Relaxed point defects in LiNa3Mo6Se8 (P-1)

Each is one defect in a periodic cell, named by the atoms that it adds and removes. Nearby atoms may have rearranged, and its site needn't be the most stable one. Unless it was free, the lattice is the bulk crystal's, which may come from another functional.

One Se vacancy (Li4Mo24Na12Se31), relaxed in r2SCANh:
71
Lattice="6.069 -6.0638 7.4112 -6.026 7.8891 7.4185 -7.9492 -6.0533 7.4136" pbc="T T T"
Se -1.354 1.611 1.94
Na 0.016 -1.379 3.168
Se -2.347 -2.091 4.687
Mo -4.522 -3.028 5.704
Mo 2.489 -3.012 5.686
Mo -3.559 3.933 5.663
Se -2.373 1.615 5.938
Se -6.689 -4.033 6.645
Se 0.326 -4.024 6.628
Se -5.727 2.945 6.619
Mo -3.413 -0.91 6.804
Mo -2.273 -3.229 7.07
Li 6.029 -6.058 7.414
Li -6.996 0.937 7.443
Mo -4.69 5.038 7.747
Mo -5.654 -1.922 7.778
Mo 1.35 -1.908 7.757
Mo -4.515 -4.249 8.039
Mo 2.492 -4.23 8.035
Mo -3.553 2.706 8.007
Se -1.243 -1.1 8.182
Se -5.533 -6.794 8.849
Se 1.462 -6.769 8.835
Se -4.58 0.199 8.87
Mo -3.402 -2.125 9.155
Se -2.296 -4.51 9.319
Se -8.343 2.469 9.315
Se -1.32 2.459 9.286
Se -4.615 3.901 10.13
Se -5.581 -3.06 10.183
Se 1.421 -3.051 10.152
Na -0.894 -7.443 10.565
Na 0.025 -0.475 10.61
Na -6.969 -0.424 10.57
Na -4.415 -5.628 11.095
Na 2.57 -5.625 11.1
Na -3.482 1.36 11.128
Na -0.965 -3.781 11.639
Na -6.997 3.19 11.639
Na -7.838 -3.799 11.778
Se -2.352 -1.191 12.045
Se -3.276 -8.146 12.086
Se -9.32 -1.196 12.07
Se -6.577 -6.663 12.916
Se 0.437 -6.727 12.923
Se -5.646 0.227 12.905
Mo -4.564 -2.15 13.134
Se -3.358 -4.449 13.358
Se -9.373 2.536 13.387
Se -2.377 2.55 13.381
Mo -4.354 -6.949 14.205
Mo -10.388 -0.001 14.189
Mo -3.427 -0.018 14.182
Mo -9.289 -2.331 14.449
Mo -2.282 -2.331 14.446
Mo -3.218 -9.271 14.477
Li -6.9 1.79 14.833
Li -7.761 -5.058 14.901
Mo -5.652 -1.074 15.147
Mo -4.531 -3.309 15.399
Se -2.188 -7.167 15.601
Se -8.213 -0.275 15.558
Se -1.242 -0.222 15.572
Se -5.571 -5.796 16.24
Mo -4.357 -8.157 16.546
Mo -10.384 -1.229 16.528
Mo -3.404 -1.226 16.524
Se -5.576 -2.165 17.549
Na -4.393 -4.681 18.508
Na -7.935 -2.871 19.057
Se -6.534 -5.808 20.318
